Relaxed point defects in Mg5Al2Te8 (I-4m2)

Each is one defect in a periodic cell, named by the atoms that it adds and removes. Nearby atoms may have rearranged, and its site needn't be the most stable one. Unless it was free, the lattice is the bulk crystal's, which may come from another functional.

One Te vacancy (Al8Mg20Te31, charge +2), relaxed in r2SCAN+rVV10:
59
Lattice="8.9379 8.9379 0 -8.9379 8.9379 0 0 8.9379 12.2986" pbc="T T T"
Mg -4.405 4.442 0.014
Mg -4.406 13.432 0.01
Al 4.431 8.938 0.106
Te -1.99 8.939 1.335
Te 2.11 8.936 1.271
Te 6.75 8.94 1.28
Te -2.095 4.438 1.501
Te 2.164 4.497 1.465
Te -2.099 13.439 1.5
Te 2.164 13.381 1.469
Mg -2.299 6.761 3.017
Mg 2.342 11.009 3.049
Mg 6.508 11.033 3.029
Mg -2.304 11.119 3.019
Mg -2.429 15.784 3.029
Mg 2.344 6.865 3.051
Mg -6.701 11.706 3.572
Mg 2.24 15.104 3.581
Te -0.004 6.603 4.612
Te -0.005 11.274 4.609
Te -0.17 15.539 4.725
Te -0.17 20.211 4.724
Te -4.385 11.193 4.801
Te 4.441 11.257 4.818
Te -4.496 15.561 4.82
Te 4.557 15.631 4.8
Al 4.458 8.94 5.998
Al -4.461 8.943 6.089
Mg -0.02 8.94 6.111
Mg -0.004 17.876 6.221
Al -0.099 13.35 6.325
Al 8.838 13.463 6.324
Te -6.677 13.406 7.418
Te 2.263 13.413 7.415
Te -2.399 13.303 7.505
Te 6.537 13.506 7.503
Te 2.315 8.941 7.623
Te -2.308 8.939 7.682
Te -2.362 17.876 7.682
Te 2.339 17.88 7.68
Mg 2.068 11.271 9.137
Mg -6.873 15.548 9.137
Mg -2.077 15.465 9.133
Mg -2.073 20.285 9.136
Mg 2.134 15.51 9.203
Mg 2.133 20.247 9.205
Mg -2.089 11.231 9.302
Mg 6.846 15.581 9.297
Te -4.466 15.686 10.713
Te -4.464 20.061 10.714
Te 4.457 15.731 10.776
Te 4.458 20.021 10.777
Te -0.006 15.678 10.932
Te -0.004 20.074 10.937
Te 0.08 11.031 11.025
Te 0.075 24.719 11.023
Al -3.789 17.873 11.888
Al 0.005 13.376 12.126
Al 0.004 22.376 12.13

One Te vacancy (Al8Mg20Te31, charge -2), relaxed in r2SCAN+rVV10:
59
Lattice="8.9379 8.9379 0 -8.9379 8.9379 0 0 8.9379 12.2986" pbc="T T T"
Al 4.476 8.941 0.195
Al -4.655 8.967 0.578
Te -2.002 8.939 1.3
Te 2.143 8.935 1.36
Te 6.805 8.937 1.377
Te -2.127 4.458 1.513
Te -2.13 13.418 1.512
Te 2.145 4.26 1.561
Te 2.142 13.608 1.566
Mg -6.693 10.387 2.775
Mg 2.217 16.394 2.813
Mg 2.323 6.718 3.043
Mg -2.316 6.868 3.042
Mg -2.317 11.01 3.042
Mg 2.32 11.151 3.046
Mg 6.661 11.071 3.127
Mg -2.286 15.742 3.123
Te 0 6.625 4.645
Te -4.592 11.177 4.602
Te -0.004 11.256 4.648
Te 0.06 15.497 4.62
Te 4.35 15.632 4.61
Te 0.082 20.251 4.604
Te 4.466 11.24 4.806
Te -4.473 15.571 4.809
Al -4.488 8.938 5.908
Al 4.489 8.937 6.02
Mg 0.04 17.879 6.016
Mg 0.029 8.939 6.154
Al -0.044 13.408 6.291
Al -0.031 22.342 6.278
Te -6.635 13.421 7.476
Te -2.356 13.374 7.523
Te 2.297 13.4 7.47
Te 6.592 13.438 7.51
Te -2.356 8.94 7.618
Te -2.281 17.874 7.639
Te 2.341 17.879 7.628
Te 2.36 8.938 7.683
Mg 2.15 15.53 9.204
Mg -2.172 20.239 9.249
Mg 2.152 20.227 9.204
Mg -2.113 11.25 9.259
Mg 2.216 11.306 9.26
Mg -6.723 15.514 9.269
Mg -2.186 15.518 9.262
Mg 6.822 15.56 9.251
Te 4.472 15.755 10.817
Te -4.446 20 10.838
Te 4.472 20.005 10.818
Te -4.456 15.777 10.866
Te 0.052 11.03 10.984
Te 0.019 15.639 10.958
Te 0.022 20.111 10.956
Te 0.043 24.718 10.984
Al 0.043 13.346 12.194
Al 0.042 22.403 12.195
Mg -4.481 13.437 12.29
Mg 4.456 13.385 12.284

One Te vacancy (Al8Mg20Te31, charge +1, atomic moments summing to 0.4 μB), relaxed in r2SCAN+rVV10:
59
Lattice="8.9379 8.9379 0 -8.9379 8.9379 0 0 8.9379 12.2986" pbc="T T T"
Al 4.469 8.939 0.109
Te 2.14 8.937 1.237
Te 6.785 8.939 1.292
Te -2.125 4.438 1.51
Te 2.148 4.513 1.463
Te -1.835 8.936 1.477
Te -2.126 13.442 1.511
Te 2.147 13.366 1.468
Mg -2.327 6.781 3.024
Mg 2.303 6.876 3.035
Mg 2.301 11 3.034
Mg 6.499 11.036 3.031
Mg -2.33 11.095 3.018
Mg -2.438 15.781 3.032
Mg -6.713 11.725 3.576
Mg 2.229 15.085 3.586
Te -0.018 6.591 4.628
Te -0.022 11.287 4.622
Te -0.179 15.542 4.733
Te -0.18 20.211 4.733
Te -4.408 11.193 4.811
Te 4.409 11.252 4.796
Te -4.528 15.563 4.797
Te 4.534 15.627 4.817
Al 4.423 8.939 5.987
Al -4.49 8.943 6.094
Mg -0.036 8.941 6.113
Mg -0.041 17.877 6.238
Al -0.097 13.35 6.335
Al 8.842 13.465 6.338
Te -6.686 13.399 7.449
Te 2.253 13.417 7.443
Te -2.403 13.31 7.489
Te 6.535 13.5 7.492
Te 2.296 8.939 7.63
Te -2.331 8.94 7.682
Te -2.415 17.874 7.666
Te 2.308 17.878 7.694
Mg 2.159 11.27 9.186
Mg -6.782 15.547 9.189
Mg -2.21 15.458 9.165
Mg 2.111 15.513 9.226
Mg 2.112 20.241 9.231
Mg -2.207 20.29 9.167
Mg -2.098 11.246 9.289
Mg 6.834 15.569 9.286
Te -4.477 15.712 10.798
Te 4.451 15.737 10.779
Te -4.477 20.039 10.797
Te 4.456 20.017 10.779
Te -0.065 15.668 10.914
Te -0.065 20.083 10.917
Te 0.075 11.052 10.997
Te 0.069 24.699 10.998
Al -2.956 17.875 11.432
Al -0.022 13.376 12.139
Al -0.023 22.375 12.142
Mg -4.422 13.406 12.279
Mg -4.42 22.346 12.276

One Te vacancy (Al8Mg20Te31, charge -1, atomic moments summing to 0.3 μB), relaxed in r2SCAN+rVV10:
59
Lattice="8.9379 8.9379 0 -8.9379 8.9379 0 0 8.9379 12.2986" pbc="T T T"
Mg -4.48 4.495 0.001
Al 4.473 8.94 0.162
Al -4.71 8.956 0.531
Te -2.124 8.942 1.29
Te 2.163 8.935 1.362
Te 6.779 8.936 1.361
Te -2.13 4.454 1.517
Te -2.132 13.422 1.517
Te 2.142 4.277 1.554
Te 2.138 13.594 1.558
Mg -6.583 10.498 2.758
Mg 2.331 16.29 2.79
Mg -2.315 6.847 3.045
Mg -2.318 11.033 3.049
Mg 2.341 6.724 3.053
Mg 2.339 11.147 3.054
Mg 6.638 11.066 3.118
Mg -2.304 15.747 3.117
Te 0.007 6.6 4.638
Te -4.578 11.186 4.642
Te 0.004 11.277 4.641
Te 0.079 15.554 4.588
Te 4.367 15.63 4.645
Te 0.092 20.192 4.573
Te 4.47 11.243 4.818
Te -4.468 15.571 4.82
Al -4.488 8.94 5.944
Al 4.475 8.938 6.022
Mg 0.022 8.938 6.143
Mg 0.005 17.88 6.094
Al 0.006 13.441 6.268
Al 0.016 22.307 6.257
Te -6.608 13.405 7.472
Te -2.307 13.397 7.498
Te 2.324 13.413 7.47
Te 6.641 13.415 7.485
Te -2.351 8.941 7.619
Te 2.335 17.878 7.647
Te 2.342 8.939 7.677
Te -2.315 17.876 7.667
Mg -2.104 11.26 9.24
Mg 2.18 11.302 9.249
Mg 2.135 15.534 9.218
Mg 6.833 15.552 9.231
Mg 2.137 20.222 9.219
Mg -6.758 15.517 9.252
Mg -2.19 15.531 9.279
Mg -2.181 20.227 9.27
Te 4.476 15.745 10.802
Te 4.475 20.014 10.805
Te -4.497 15.793 10.88
Te -4.488 19.976 10.864
Te 0.038 11.03 10.991
Te 0.007 15.652 10.978
Te 0.009 20.099 10.977
Te 0.032 24.717 10.988
Al 0.03 13.348 12.189
Al 0.028 22.401 12.189
Mg -4.48 22.328 12.295

One Mg vacancy (Al8Mg19Te32, charge -2), relaxed in r2SCAN+rVV10:
59
Lattice="8.9379 8.9379 0 -8.9379 8.9379 0 0 8.9379 12.2986" pbc="T T T"
Al -4.488 8.937 0.143
Al 4.485 8.937 0.139
Te -2.156 8.937 1.303
Te 2.152 8.939 1.302
Te -6.771 8.937 1.378
Te 6.766 8.934 1.376
Te -2.137 4.461 1.52
Te 2.133 4.462 1.516
Te -2.137 13.413 1.52
Te 2.133 13.415 1.517
Mg -2.353 6.823 3.074
Mg 2.344 6.824 3.07
Mg -2.35 11.051 3.073
Mg 2.344 11.053 3.071
Mg -6.693 11.07 3.174
Mg 6.688 11.066 3.174
Mg -2.254 15.743 3.176
Mg 2.243 15.745 3.175
Te -0.004 6.621 4.625
Te -0.002 11.26 4.627
Te -4.463 11.227 4.813
Te 4.456 11.23 4.811
Te -4.485 15.588 4.814
Te 4.472 15.587 4.814
Te -0.006 15.654 4.78
Te -0.003 20.102 4.779
Al -4.391 17.878 6.08
Al 4.387 17.876 6.082
Mg 0 8.939 6.153
Al -0.001 13.475 6.22
Al -0.001 22.282 6.219
Te -6.639 13.422 7.478
Te -2.301 13.394 7.481
Te 2.299 13.392 7.477
Te 6.637 13.423 7.479
Te -2.198 17.879 7.507
Te 2.198 17.875 7.517
Te -2.33 8.94 7.669
Te 2.327 8.939 7.673
Mg -2.131 15.628 9.114
Mg 2.13 15.622 9.116
Mg -2.133 20.128 9.113
Mg 2.131 20.129 9.116
Mg -2.122 11.287 9.224
Mg 2.118 11.287 9.226
Mg -6.816 15.528 9.224
Mg 6.815 15.53 9.223
Te -4.457 15.743 10.778
Te 4.456 15.74 10.778
Te -4.459 20.007 10.778
Te 4.457 20.01 10.779
Te -0.002 15.698 10.912
Te -0.003 20.055 10.909
Te -0.003 11.102 10.988
Te -0.001 24.647 10.984
Al -0.002 13.427 12.157
Al -0.002 22.325 12.157
Mg -4.469 13.407 12.295
Mg 4.469 13.405 12.295

One Mg vacancy (Al8Mg19Te32, charge -1, atomic moments summing to 0.6 μB), relaxed in r2SCAN+rVV10:
59
Lattice="8.9379 8.9379 0 -8.9379 8.9379 0 0 8.9379 12.2986" pbc="T T T"
Mg -4.468 4.469 0
Mg 4.469 4.469 -0.001
Al -4.476 8.939 0.128
Al 4.476 8.939 0.134
Te -2.149 8.937 1.294
Te 2.147 8.938 1.308
Te -6.752 8.938 1.389
Te 6.759 8.934 1.379
Te -2.13 4.447 1.528
Te 2.129 4.453 1.52
Te -2.132 13.426 1.529
Te 2.13 13.425 1.521
Mg -2.346 6.817 3.062
Mg 2.336 6.814 3.067
Mg -2.343 11.057 3.062
Mg 2.336 11.063 3.066
Mg -6.683 11.069 3.181
Mg 6.676 11.058 3.178
Mg 2.254 15.746 3.182
Mg -2.264 15.751 3.18
Te -0.006 6.617 4.627
Te -0.005 11.262 4.627
Te -4.454 11.237 4.814
Te 4.449 11.239 4.814
Te -4.49 15.579 4.818
Te 4.483 15.58 4.817
Te -0.007 15.658 4.806
Te -0.005 20.096 4.807
Al -4.522 8.94 6.06
Al 4.517 8.941 6.06
Mg 0.003 8.939 6.153
Al 0.001 13.45 6.232
Al 0.001 22.305 6.233
Te -6.634 13.43 7.472
Te -2.302 13.387 7.48
Te 2.303 13.384 7.47
Te 6.637 13.43 7.481
Te -2.203 17.878 7.476
Te 2.207 17.876 7.492
Te -2.332 8.939 7.668
Te 2.329 8.939 7.676
Mg -2.129 15.622 9.109
Mg 2.123 15.608 9.11
Mg -2.13 20.134 9.11
Mg 2.123 20.143 9.11
Mg -2.131 11.277 9.233
Mg 2.123 11.283 9.232
Mg -6.812 15.532 9.231
Mg 6.806 15.539 9.234
Te -4.447 15.743 10.773
Te 4.439 15.744 10.776
Te -4.45 20.009 10.772
Te 4.442 20.008 10.774
Te -0.004 15.689 10.906
Te -0.004 20.063 10.905
Te -0.004 11.096 10.99
Te -0.002 24.653 10.987
Al -0.003 13.417 12.163
Al -0.003 22.333 12.164

One Al vacancy (Al7Mg20Te32, charge -3), relaxed in r2SCAN+rVV10:
59
Lattice="8.9379 8.9379 0 -8.9379 8.9379 0 0 8.9379 12.2986" pbc="T T T"
Al -4.468 8.939 0.132
Al 4.47 8.939 0.131
Mg -4.387 13.408 0.074
Mg 4.407 13.408 0.087
Te -6.751 8.919 1.39
Te 6.755 8.917 1.381
Te -2.184 8.96 1.381
Te 2.189 8.955 1.39
Te -2.055 13.409 1.402
Te 2.077 13.408 1.417
Te -2.118 4.471 1.506
Te 2.138 4.47 1.495
Mg -2.363 11.231 2.998
Mg 2.369 11.224 3.005
Mg -2.363 15.587 2.998
Mg 2.369 15.591 3.007
Mg -2.349 6.808 3.072
Mg 2.359 6.797 3.073
Mg -6.581 11.079 3.071
Mg 6.589 11.07 3.07
Te 0.005 6.602 4.65
Te 0 11.28 4.637
Te 0 15.533 4.638
Te 0.004 20.211 4.649
Te 4.471 11.25 4.812
Te -4.466 11.275 4.81
Te -4.464 15.539 4.811
Te 4.471 15.565 4.813
Al 4.47 8.927 5.961
Al -4.47 8.951 5.961
Mg 0.002 8.954 6.168
Mg 0.002 17.859 6.166
Al 0.002 13.406 6.285
Al 0.001 22.344 6.328
Te -6.635 13.406 7.524
Te 2.281 13.405 7.549
Te 6.629 13.403 7.51
Te -2.372 8.938 7.613
Te 2.371 8.931 7.619
Te -2.275 13.405 7.559
Te -2.369 17.875 7.612
Te 2.368 17.885 7.618
Mg -2.123 11.218 9.264
Mg 2.121 11.22 9.257
Mg -6.93 15.557 9.274
Mg -2.125 15.595 9.262
Mg 2.122 15.594 9.255
Mg 6.914 15.556 9.259
Mg -2.023 20.193 9.261
Mg 2.008 20.196 9.275
Te -4.48 15.736 10.791
Te 4.472 15.739 10.786
Te -4.466 20.015 10.787
Te 4.459 20.019 10.792
Te -0.013 19.666 10.862
Te -0.015 25.024 10.859
Te 0.001 11.069 11.02
Te 0 15.747 11.016
Al 0.007 13.409 12.128

One Al vacancy (Al7Mg20Te32, charge -2, atomic moments summing to 0.5 μB), relaxed in r2SCAN+rVV10:
59
Lattice="8.9379 8.9379 0 -8.9379 8.9379 0 0 8.9379 12.2986" pbc="T T T"
Al -4.465 8.939 0.116
Al 4.465 8.937 0.114
Mg -4.404 13.406 0.091
Mg 4.412 13.414 0.094
Te -6.78 8.907 1.312
Te 6.779 8.911 1.309
Te -2.15 8.968 1.31
Te 2.152 8.969 1.314
Te -2.11 4.467 1.507
Te 2.119 4.466 1.506
Te -2.17 13.405 1.561
Te 2.173 13.405 1.558
Mg -2.375 11.15 3.036
Mg 2.382 11.154 3.035
Mg -2.376 15.662 3.036
Mg 2.384 15.658 3.035
Mg -2.34 6.829 3.057
Mg 2.353 6.83 3.056
Mg -6.589 11.044 3.056
Mg 6.598 11.046 3.058
Te 0.007 6.622 4.631
Te 0.004 11.255 4.624
Te 0.006 15.56 4.626
Te 0.007 20.196 4.633
Te -4.48 11.211 4.827
Te 4.484 11.224 4.825
Te -4.48 15.606 4.832
Te 4.486 15.594 4.828
Al -4.471 8.934 6.042
Al 4.474 8.948 6.04
Mg 0.006 8.95 6.164
Al 0.008 13.407 6.24
Mg -0.001 17.869 6.165
Al 0.004 22.348 6.299
Te -6.606 13.402 7.431
Te 6.608 13.408 7.424
Te -2.299 13.406 7.463
Te 2.315 13.405 7.461
Te -2.328 8.926 7.682
Te 2.334 8.92 7.688
Te -2.33 17.894 7.692
Te 2.326 17.892 7.691
Mg -2.146 11.279 9.222
Mg 2.138 11.276 9.219
Mg -2.145 15.536 9.218
Mg 2.141 15.533 9.216
Mg 6.863 15.492 9.248
Mg -6.88 15.485 9.259
Mg -2.068 20.268 9.255
Mg 2.058 20.265 9.264
Te -4.474 15.722 10.782
Te 4.468 15.715 10.783
Te -4.469 20.033 10.783
Te 4.464 20.039 10.791
Te 0 15.713 10.948
Te -0.003 11.094 10.954
Te -0.01 20.494 10.978
Te -0.016 24.193 10.974
Al 0.005 13.405 12.158

One interstitial Te atom (Al8Mg20Te33, charge -2), relaxed in r2SCAN+rVV10:
61
Lattice="8.9379 8.9379 0 -8.9379 8.9379 0 0 8.9379 12.2986" pbc="T T T"
Mg -4.465 13.403 0.023
Mg 4.475 13.41 0.023
Te -6.187 8.938 1.102
Te 6.193 8.939 1.105
Te 1.858 8.937 1.346
Te -1.853 8.934 1.359
Te 2.128 4.429 1.55
Te 2.129 13.449 1.549
Te -2.122 4.425 1.554
Te -2.125 13.452 1.556
Te 0.006 17.88 2.991
Mg -2.372 6.829 3.079
Mg 2.377 6.834 3.069
Mg -6.822 10.905 3.081
Mg 6.827 10.903 3.084
Mg -2.372 11.044 3.074
Mg 2.376 11.043 3.067
Mg -2.108 15.915 3.085
Mg 2.112 15.913 3.081
Te 0.004 6.766 4.632
Te 0.003 11.114 4.629
Te -4.565 11.213 4.757
Te 4.564 11.213 4.753
Te -4.372 15.604 4.752
Te 4.369 15.604 4.756
Te -0.001 15.109 4.969
Te 0 20.649 4.961
Mg 0.009 17.881 5.786
Al -4.515 8.94 6.003
Al 4.52 8.939 6
Mg 0.005 8.942 6.273
Al 0.005 4.829 6.458
Al 0.006 13.048 6.46
Te -2.225 17.878 7.549
Te -2.349 13.151 7.568
Te 2.36 13.153 7.568
Te -6.581 13.657 7.567
Te 6.589 13.661 7.566
Te 2.231 17.875 7.56
Te -2.381 8.937 7.715
Te 2.389 8.938 7.717
Mg -2.044 15.447 9.008
Mg 2.048 15.443 9.016
Mg -2.042 20.305 9.013
Mg 2.046 20.306 9.02
Mg -2.18 11.164 9.434
Mg 2.19 11.165 9.436
Mg -6.748 15.647 9.433
Mg 6.757 15.647 9.432
Te -4.249 15.685 10.705
Te 4.257 15.674 10.704
Te -4.248 20.065 10.708
Te 4.256 20.076 10.705
Te -0.003 15.642 10.855
Te -0.002 20.111 10.862
Te 0.002 11.016 11.132
Te 0.002 24.734 11.13
Al 0.003 13.396 12.189
Al -3.987 17.874 12.236
Al 3.998 17.875 12.228
Al 0.001 22.356 12.193

One interstitial Te atom (Al8Mg20Te33, charge -1, atomic moments summing to 0.6 μB), relaxed in r2SCAN+rVV10:
61
Lattice="8.9379 8.9379 0 -8.9379 8.9379 0 0 8.9379 12.2986" pbc="T T T"
Mg -4.467 13.403 0.017
Mg 4.472 13.411 0.018
Te -6.056 8.939 1.263
Te 6.061 8.939 1.271
Te -1.847 8.935 1.358
Te 1.883 8.936 1.353
Te -2.131 4.421 1.547
Te 2.132 4.423 1.542
Te -2.132 13.458 1.547
Te 2.133 13.455 1.543
Te -0.009 17.879 2.829
Mg -2.37 6.811 3.082
Mg 2.376 6.808 3.079
Mg -6.803 10.956 3.126
Mg 6.797 10.957 3.133
Mg -2.368 11.064 3.078
Mg 2.374 11.068 3.077
Mg -2.139 15.86 3.136
Mg 2.132 15.86 3.128
Te 0.004 6.731 4.627
Te 0.003 11.149 4.628
Te -4.54 11.227 4.785
Te 4.538 11.229 4.789
Te -4.398 15.588 4.792
Te 4.395 15.59 4.787
Te -0.001 15.153 4.935
Te 0 20.602 4.927
Mg -0.005 17.88 5.779
Al -4.507 8.94 6.009
Al 4.504 8.94 6.01
Mg 0 8.94 6.236
Al 0.014 4.79 6.459
Al 0.01 13.086 6.463
Te -2.228 17.876 7.547
Te 2.221 17.878 7.548
Te -2.34 13.178 7.562
Te 2.36 13.186 7.56
Te -6.576 13.625 7.557
Te 6.603 13.633 7.56
Te -2.368 8.937 7.7
Te 2.366 8.936 7.703
Mg -2.04 15.462 9.023
Mg 2.04 15.464 9.024
Mg -2.036 20.289 9.025
Mg 2.039 20.289 9.027
Mg -2.147 11.166 9.398
Mg 2.161 11.17 9.398
Mg -6.774 15.639 9.396
Mg 6.789 15.645 9.397
Te -4.275 15.686 10.688
Te 4.282 15.672 10.678
Te -4.274 20.068 10.685
Te 4.283 20.081 10.678
Te -0.001 15.632 10.874
Te 0.001 20.119 10.879
Te 0.005 10.996 11.134
Te 0.006 24.751 11.131
Al 3.984 17.877 12.136
Al 0.001 13.381 12.195
Al -3.961 17.878 12.163
Al 0.001 22.37 12.197

One interstitial Mg atom (Al8Mg21Te32, charge +2), relaxed in r2SCAN+rVV10:
61
Lattice="8.9379 8.9379 0 -8.9379 8.9379 0 0 8.9379 12.2986" pbc="T T T"
Mg 4.469 4.468 -0.001
Al -4.366 8.937 0.047
Al 4.373 8.936 0.051
Te -2.12 8.935 1.31
Te 2.124 8.935 1.312
Te -2.149 4.477 1.523
Te 2.144 4.476 1.517
Te -6.605 8.936 1.487
Te 6.609 8.934 1.491
Te -2.147 13.401 1.519
Te 2.146 13.404 1.515
Mg -2.34 6.838 3.084
Mg 2.341 6.835 3.082
Mg -2.337 11.039 3.079
Mg 2.341 11.041 3.077
Mg -6.591 11.173 3.177
Mg 6.594 11.171 3.179
Mg -2.345 15.637 3.183
Mg 2.346 15.642 3.178
Te 0 6.598 4.629
Te 0.002 11.275 4.625
Te 0.001 15.548 4.665
Te 0.002 20.201 4.663
Te -4.435 11.26 4.843
Te 4.435 11.26 4.842
Te -4.503 15.56 4.847
Te 4.5 15.56 4.846
Al -4.484 8.942 6.008
Al 4.488 8.943 6.007
Mg 0.004 8.937 6.111
Mg 0.006 17.876 6.185
Al 0.005 13.389 6.288
Al 0.004 22.359 6.287
Te -6.606 13.373 7.438
Te -2.323 13.436 7.441
Te 2.333 13.437 7.439
Te 6.613 13.374 7.437
Te -2.325 8.94 7.631
Te 2.33 8.941 7.635
Te -2.336 17.878 7.668
Te 2.341 17.878 7.676
Mg -2.242 11.286 9.117
Mg 2.242 11.288 9.118
Mg -6.691 15.527 9.111
Mg 6.695 15.528 9.112
Mg -2.102 15.53 9.205
Mg 2.104 15.528 9.208
Mg -2.103 20.224 9.208
Mg 2.105 20.225 9.213
Te -0.001 11.264 10.799
Te -4.455 15.728 10.777
Te 4.457 15.728 10.778
Te -4.457 20.023 10.778
Te 4.459 20.021 10.781
Te 0.002 24.492 10.793
Te -0.001 15.731 10.974
Te -0.002 20.022 10.976
Al -0.003 13.493 12.247
Al 0 22.264 12.243
Mg 0.001 8.938 12.295
Mg -4.468 13.407 12.297

One interstitial Al atom (Al9Mg20Te32, charge +3), relaxed in r2SCAN+rVV10:
61
Lattice="8.9379 8.9379 0 -8.9379 8.9379 0 0 8.9379 12.2986" pbc="T T T"
Al -0.001 0.002 0
Mg -4.467 4.468 0
Al -4.402 8.937 -0.001
Al 4.409 8.937 0.003
Mg -4.467 13.406 -0.001
Te -2.185 8.934 1.3
Te 2.187 8.935 1.299
Te -6.723 8.937 1.445
Te -2.155 4.459 1.53
Te 2.155 4.459 1.524
Te 6.725 8.935 1.452
Te -2.154 13.416 1.527
Te 2.154 13.418 1.522
Mg -2.353 6.833 3.081
Mg 2.353 6.832 3.078
Mg -2.351 11.041 3.076
Mg 2.353 11.042 3.072
Mg -6.632 11.186 3.197
Mg 6.63 11.186 3.203
Mg -2.307 15.623 3.205
Mg 2.307 15.628 3.198
Te 0.001 6.598 4.598
Te 0.002 11.279 4.595
Te 0.002 15.549 4.71
Te 0 20.203 4.708
Te -4.459 11.249 4.827
Te 4.455 11.252 4.829
Te -4.482 15.563 4.834
Te 4.476 15.567 4.832
Al -4.51 8.94 6.005
Al 4.512 8.94 6.001
Mg 0.004 8.94 6.069
Mg 0.005 17.877 6.225
Al 0.004 13.361 6.293
Al 0.003 22.39 6.294
Te -6.612 13.404 7.454
Te -2.32 13.413 7.453
Te 2.326 13.411 7.453
Te 6.616 13.403 7.454
Te -2.324 8.941 7.588
Te 2.329 8.94 7.591
Te -2.34 17.879 7.693
Te 2.342 17.877 7.703
Mg -2.256 11.248 9.097
Mg 2.262 11.248 9.098
Mg -6.675 15.57 9.096
Mg 6.682 15.57 9.096
Mg -2.103 15.517 9.205
Mg 2.108 15.513 9.21
Mg -2.103 20.238 9.206
Mg 2.108 20.24 9.212
Te 0.003 11.144 10.839
Te -4.466 15.719 10.772
Te 4.472 15.72 10.774
Te -4.466 20.031 10.771
Te 4.472 20.03 10.774
Te 0.003 24.612 10.839
Te -0.001 15.653 10.982
Te -0.001 20.097 10.984
Al -0.001 13.448 12.295
Al 0 22.305 12.291

One interstitial Al atom (Al9Mg20Te32, charge +2, atomic moments summing to 0.4 μB), relaxed in r2SCAN+rVV10:
61
Lattice="8.9379 8.9379 0 -8.9379 8.9379 0 0 8.9379 12.2986" pbc="T T T"
Mg -4.465 4.469 0.005
Al -4.448 8.938 0.027
Al 4.452 8.938 0.032
Mg -4.466 13.405 0.006
Te -6.782 8.938 1.399
Te -2.24 8.935 1.356
Te 2.239 8.934 1.356
Te 6.776 8.938 1.413
Te -2.14 4.52 1.51
Te 2.146 4.519 1.509
Te -2.14 13.357 1.51
Te 2.148 13.359 1.51
Mg -2.367 6.822 3.116
Mg 2.372 6.821 3.115
Mg -2.369 11.052 3.112
Mg 2.372 11.053 3.11
Mg -6.646 11.19 3.129
Mg 6.644 11.196 3.136
Mg -2.296 15.619 3.135
Mg 2.295 15.625 3.129
Te 0.002 6.602 4.631
Te 0.001 11.273 4.624
Te 0.001 15.537 4.679
Te 0 20.213 4.684
Te -4.498 11.25 4.827
Te 4.493 11.259 4.83
Te -4.443 15.557 4.833
Te 4.441 15.564 4.83
Al -4.507 8.939 6.004
Al 4.513 8.94 5.995
Mg 0.003 8.939 6.113
Mg 0.004 17.874 6.189
Al 0.006 13.377 6.301
Al 0.005 22.373 6.306
Te -6.62 13.386 7.485
Te -2.309 13.422 7.48
Te 2.319 13.427 7.48
Te 6.626 13.391 7.483
Te -2.331 8.939 7.622
Te 2.34 8.94 7.616
Te -2.339 17.877 7.666
Te 2.341 17.877 7.674
Mg -2.203 11.261 9.145
Mg 2.21 11.263 9.139
Mg -6.729 15.554 9.139
Mg 6.735 15.554 9.146
Mg -2.094 15.548 9.218
Mg 2.092 15.548 9.226
Mg -2.093 20.204 9.221
Mg 2.092 20.204 9.229
Te -4.473 15.726 10.773
Te 4.474 15.727 10.777
Te -4.472 20.025 10.772
Te 4.475 20.024 10.776
Te 0.004 11.365 10.892
Te 0.004 24.39 10.894
Te -0.005 15.939 10.972
Te -0.004 19.817 10.974
Al -0.011 8.94 12.048
Al 0.005 13.682 12.223
Al 0.006 22.074 12.224

Te in place of one Mg atom (Al8Mg19Te33, charge +4), loosely relaxed in r2SCAN+rVV10:
60
Lattice="8.9379 8.9379 0 -8.9379 8.9379 0 0 8.9379 12.2986" pbc="T T T"
Al -4.528 9.021 0.115
Al 0.134 13.506 0.135
Te 1.695 9.348 0.793
Te -2.176 8.983 1.212
Te 6.416 8.846 1.329
Te -6.821 9.081 1.337
Te -2.129 4.421 1.545
Te 2.155 4.447 1.531
Te -2.101 13.344 1.587
Te 2.292 13.532 1.651
Mg -2.389 6.853 2.894
Mg 2.247 11.107 3.006
Te 2.321 6.795 3.125
Mg -2.418 10.979 3.082
Mg 6.526 10.99 3.068
Mg -2.343 15.677 3.103
Mg 2.509 15.927 3.11
Mg -6.553 11.018 3.265
Te 0.073 15.67 4.507
Te -0.055 11.287 4.566
Te -0.052 20.206 4.615
Te -0.055 6.585 4.671
Te 4.354 10.887 4.773
Te -4.421 11.195 4.945
Te 4.632 15.495 4.851
Te -4.245 15.114 5.216
Al 0.047 13.513 6.049
Al -4.374 8.858 6.061
Mg 0.057 17.896 6.148
Mg 0.12 9.059 6.167
Al -4.418 17.679 6.202
Al -0.018 22.172 6.384
Te 2.287 13.358 7.318
Te -2.325 13.651 7.256
Te -6.669 13.417 7.526
Te 6.65 13.298 7.623
Te 2.384 17.798 7.64
Te 2.357 8.84 7.745
Te -2.213 8.888 7.662
Te -2.24 17.902 7.715
Mg -2.095 11.312 9.048
Mg 2.139 11.292 9.146
Mg 2.052 15.422 9.108
Mg 2.329 20.144 9.105
Mg 6.799 15.517 9.305
Mg -2.214 15.609 9.266
Mg -6.911 15.484 9.352
Mg -2.119 20.105 9.416
Te 4.349 15.785 10.703
Te 4.586 20.158 10.679
Te -4.532 15.806 10.802
Te -4.512 20.13 10.824
Te -0.018 11.114 10.9
Te -0.032 15.68 10.906
Te -0.062 24.641 11.115
Te 0.365 20.079 11.154
Al -0.146 13.41 12.086
Al 4.276 17.999 12.184
Mg -4.43 13.486 12.289
Mg 4.608 13.554 12.285
